Relaxed crystal structures

PrRe2SiC (Cmcm), relaxed in r2SCAN:
{"group": "Cmcm", "cell": {"a": 4.048, "b": 10.901, "c": 7.322}, "sites": [["Pr", "4c", 0, 0.5434, 0.25], ["Re", "8f", 0, 0.8251, 0.0617], ["Si", "4c", 0, 0.2662, 0.25], ["C", "4a", 0, 0, 0]]}

PrRe2Al2C (P4/mmm), relaxed in r2SCAN:
{"group": "P4/mmm", "cell": {"a": 4.173, "c": 5.687}, "sites": [["Pr", "1a", 0, 0, 0], ["Re", "2e", 0, 0.5, 0.5], ["Al", "2h", 0.5, 0.5, 0.2307], ["C", "1b", 0, 0, 0.5]]}

PrCr2Si2C (P4/mmm), no spin, relaxed in r2SCAN:
{"group": "P4/mmm", "cell": {"a": 3.985, "c": 5.378}, "sites": [["Pr", "1a", 0, 0, 0], ["Cr", "2e", 0, 0.5, 0.5], ["Si", "2h", 0.5, 0.5, 0.236], ["C", "1b", 0, 0, 0.5]]}

PrCr2Si2C (P4/mmm), relaxed in PBEsol:
{"group": "P4/mmm", "cell": {"a": 3.957, "c": 5.349}, "sites": [["Pr", "1a", 0, 0, 0], ["Cr", "2e", 0, 0.5, 0.5], ["Si", "2h", 0.5, 0.5, 0.2359], ["C", "1b", 0, 0, 0.5]]}

PrW2Si2C (P4/mmm), relaxed in r2SCAN:
{"group": "P4/mmm", "cell": {"a": 4.215, "c": 5.456}, "sites": [["Pr", "1a", 0, 0, 0], ["W", "2e", 0, 0.5, 0.5], ["Si", "2h", 0.5, 0.5, 0.2215], ["C", "1b", 0, 0, 0.5]]}

Pr4W8Si8C3 (P4/mmm), relaxed in r2SCAN:
{"group": "P4/mmm", "cell": {"a": 8.422, "c": 5.468}, "sites": [["Pr", "1a", 0, 0, 0], ["Pr", "1c", 0.5, 0.5, 0], ["Pr", "2f", 0, 0.5, 0], ["W", "4m", 0.2621, 0, 0.5], ["W", "4o", 0.2536, 0.5, 0.5], ["Si", "8r", 0.2447, 0.2447, 0.2252], ["C", "1d", 0.5, 0.5, 0.5], ["C", "2e", 0, 0.5, 0.5]]}

Pr5W10Si10C3 (Cmmm), relaxed in r2SCAN:
{"group": "Cmmm", "cell": {"a": 5.932, "b": 29.554, "c": 5.483}, "sites": [["Pr", "2a", 0, 0, 0], ["Pr", "4i", 0, 0.2013, 0], ["Pr", "4i", 0, 0.401, 0], ["W", "8q", 0.243, 0.0487, 0.5], ["W", "8q", 0.2426, 0.1512, 0.5], ["W", "4f", 0.25, 0.25, 0.5], ["Si", "4l", 0, 0.5, 0.2251], ["Si", "8n", 0, 0.1, 0.2249], ["Si", "8n", 0, 0.3023, 0.2237], ["C", "2d", 0, 0, 0.5], ["C", "4j", 0, 0.1991, 0.5]]}

PrTa2Si2C (P4/mmm), relaxed in r2SCAN:
{"group": "P4/mmm", "cell": {"a": 4.285, "c": 5.666}, "sites": [["Pr", "1a", 0, 0, 0], ["Ta", "2e", 0, 0.5, 0.5], ["Si", "2h", 0.5, 0.5, 0.212], ["C", "1b", 0, 0, 0.5]]}

PrW4Si2 (Cmmm), relaxed in r2SCAN:
{"group": "Cmmm", "cell": {"a": 4.454, "b": 13.299, "c": 4.398}, "sites": [["Pr", "2a", 0, 0, 0], ["W", "4i", 0, 0.3018, 0], ["W", "4j", 0, 0.1936, 0.5], ["Si", "4j", 0, 0.4025, 0.5]]}

Pr4W8Si8C3 (P4/mmm), relaxed in r2SCAN:
{"group": "P4/mmm", "cell": {"a": 5.94, "c": 10.947}, "sites": [["Pr", "2g", 0, 0, 0.2493], ["Pr", "2h", 0.5, 0.5, 0.2552], ["W", "4j", 0.2501, 0.2501, 0], ["W", "4k", 0.2421, 0.2421, 0.5], ["Si", "4i", 0, 0.5, 0.1402], ["Si", "4i", 0, 0.5, 0.3634], ["C", "1a", 0, 0, 0], ["C", "1c", 0.5, 0.5, 0], ["C", "1b", 0, 0, 0.5]]}
